Relaxed structures from a DFT study of N on O's site in amorphous In2O3

They can include metastable forms and reference structures, such as a clean host or a free molecule. Learned potentials proposed many of the starting structures, and made any amorphous part.

A periodic cell (In72NO107, charge -1), relaxed in HSE06:
180
Lattice="13.4645 0 0 0 13.4645 0 0 0 13.4645" pbc="T T T"
O 0.556 4.303 0.106
O 8.398 1.662 0.215
O 2.81 1.993 0.18
In 7.078 0.03 0.251
In 0.904 0.712 0.325
In 7.742 5.124 0.317
In 13.377 6.542 0.338
In 10.4 1.033 0.429
O 4.244 7.816 0.407
In 4.73 3.038 0.522
O 11.427 5.803 0.628
In 10.408 7.684 0.647
O 5.566 11.976 0.62
In 3.887 13.46 0.558
In 8.842 10.633 0.747
In 3.26 6.056 0.913
In 6.311 7.814 0.901
O 12.44 8.293 1.011
O 2.037 12.537 0.987
O 12.36 0.365 1.072
O 11.377 2.891 1.11
O 9.934 12.501 1.218
O 8.504 6.974 1.294
O 6.033 5.788 1.484
O 13.024 10.97 1.646
O 10.091 9.44 1.838
O 2.119 9.285 1.865
O 3.451 4.188 1.969
In 1.316 3.86 2.086
O 8.836 4.366 2.109
O 1.232 5.974 2.068
O 5.999 2.99 2.234
In 10.977 4.631 2.235
O 7.214 0.434 2.318
O 0.947 1.812 2.255
In 8.105 2.473 2.429
In 11.711 12.321 2.448
O 4.003 0.815 2.505
O 5.806 9.068 2.532
In 5.889 11.146 2.567
In 1.679 11.238 2.575
O 7.977 11.095 2.716
O 9.959 1.356 2.763
In 12.274 1.805 2.789
In 12.497 9.217 2.838
In 3.847 8.849 3.045
O 3.747 6.714 3.084
In 5.194 4.95 3.17
O 3.824 11.014 3.153
In 8.875 13.011 3.228
O 12.736 3.82 3.287
In 8.487 6.326 3.298
In 5.662 1.235 3.663
O 10.503 5.994 3.716
In 2.393 1.257 3.794
O 12.52 0.108 3.894
In 1.808 6.901 3.86
In 9.271 9.752 3.907
O 10.409 11.669 3.973
O 0.014 7.847 4.14
O 1.927 12.727 4.142
O 0.171 10.703 4.205
O 6.944 5.53 4.328
O 8.123 8.104 4.338
O 5.9 12.486 4.272
O 11.114 8.97 4.383
O 7.346 2.217 4.499
O 1.858 3.113 4.566
O 2.625 8.788 4.823
O 4.881 3.92 4.947
In 3.866 12.144 4.914
In 11.616 7.117 5.117
O 4.158 0.837 5.21
In 0.041 3.886 5.28
In 0.112 12.571 5.387
O 8.595 13.196 5.369
O 1.606 5.58 5.478
O 5.617 10.002 5.63
In 6.889 4.037 5.723
In 6.684 8.143 5.785
In 0.643 9.363 5.756
In 6.911 11.653 5.907
In 3.156 4.18 5.968
O 8.641 10.558 5.985
O 12.412 5.418 6.1
In 10.275 12.078 6.054
O 12.04 2.705 6.187
In 8.392 1.527 6.338
O 8.965 3.503 6.288
O 1.18 0.563 6.492
N 4.968 7.194 6.491
In 3.913 9.036 6.647
In 10.74 4.334 6.736
O 10.082 6.53 6.757
O 12.845 7.959 6.771
O 3.423 11.554 6.815
O 11.954 13.112 6.768
O 6.533 2.291 7.132
In 4.758 1.159 7.175
O 0.521 11.096 7.154
In 1.183 6.561 7.299
O 3.608 2.819 7.423
O 1.907 8.556 7.374
O 10.832 10.76 7.525
In 13.069 1.49 7.575
O 6.992 5.099 7.627
O 7.769 8.388 7.636
O 6.202 12.735 7.573
O 2.906 5.412 7.87
In 1.947 12.73 7.956
O 0.727 3.345 8.078
In 8.46 6.531 8.067
O 8.925 0.679 8.157
In 4.968 6.095 8.244
In 11.607 7.083 8.215
In 9.131 9.837 8.155
O 4.535 9.656 8.576
In 12.306 11.753 8.558
O 10.977 5.009 8.748
In 4.654 11.658 8.727
O 3.802 0.171 8.758
In 6.838 3.341 8.923
O 13.46 6.366 8.994
In 2.671 3.637 9.064
In 1.269 9.627 9.056
O 0.251 13.39 9.074
O 11.997 2.144 9.339
O 10.394 8.387 9.255
In 7.405 13.185 9.389
In 12.91 4.222 9.472
O 2.392 11.329 9.538
O 5.175 4.359 9.583
O 8.561 11.308 9.555
In 10.094 1.414 9.749
O 12.861 10.068 9.796
O 8.739 3.184 9.909
O 6.387 1.623 10.12
O 8.451 6.321 10.1
O 11.191 12.896 10.064
O 4.828 6.822 10.194
O 2.275 8.292 10.283
In 4.402 8.771 10.419
O 5.741 12.297 10.495
O 1.385 4.655 10.6
O 3.165 2.45 10.654
In 9.854 4.897 10.688
In 4.535 0.884 10.826
O 6.465 9.278 10.796
In 12.805 0.63 10.881
In 1.099 6.735 10.906
O 8.671 0.469 11.008
In 11.489 8.843 11.011
O 11.837 4.569 11.214
In 9.653 11.995 11.192
In 7.883 7.948 11.432
In 5.326 5.294 11.501
In 2.199 11.615 11.589
O 12.791 7.408 11.741
In 7.85 2.49 11.802
O 11.1 1.58 11.977
O 3.949 10.144 12.012
O 3.35 13.169 12.012
O 0.358 2.003 12.146
In 2.067 3.374 12.195
O 9.822 8.101 12.155
O 11.01 10.66 12.187
In 6.082 10.819 12.163
O 0.287 12.689 12.171
O 1.121 10.077 12.431
O 9.063 4.2 12.463
O 6.75 6.585 12.499
O 6.358 3.77 12.638
O 8.036 11.884 12.677
In 12.239 3.355 12.762
O 3.758 4.675 12.77
O 5.46 1.158 13.018
O 1.807 6.969 12.964
In 12.87 10.991 13.037
In 2.602 8.942 13.291
O 7.287 9.418 13.407
